Relaxed surfaces of ZnC2Mn4 (Pnma)

Miller indices refer to the conventional cell with roughly a = 9.4 Å, b = 2.9 Å, c = 11.2 Å. A slab's termination, or an adsorbate's site, needn't be the most stable one. Unless it was free, the lattice is the bulk crystal's, which may come from another functional.

A (001) slab (8 C, 16 Mn and 4 Zn atoms, net moment 44.1 μB), relaxed in r2SCAN:
28
Lattice="2.9156 0 0 0 9.5422 0 0 0 24.3035" pbc="T T F"
Mn 2.187 9.21 7.098
Zn 2.187 2.344 7.365
C 0.729 8.672 8.329
C 2.187 5.337 8.356
Mn 0.729 6.652 8.403
Mn 0.729 4.067 8.642
Mn 0.729 1.113 9.037
Mn 2.187 8.547 9.642
C 2.187 0.819 10.398
Mn 2.187 5.405 10.38
Mn 2.187 2.793 10.8
C 0.729 4.177 10.756
Zn 0.729 7.305 11.294
Mn 0.729 0.353 11.652
Mn 0.729 5.124 12.651
Zn 0.729 2.534 13.009
Mn 2.187 7.564 13.503
C 0.729 8.948 13.548
Mn 2.187 0.634 13.924
C 2.187 5.59 13.905
Mn 2.187 3.776 14.662
Mn 0.729 5.884 15.267
Mn 0.729 8.838 15.661
C 2.187 0.566 15.948
Mn 0.729 1.881 15.9
C 0.729 3.901 15.975
Zn 2.187 7.116 16.939
Mn 2.187 4.439 17.205
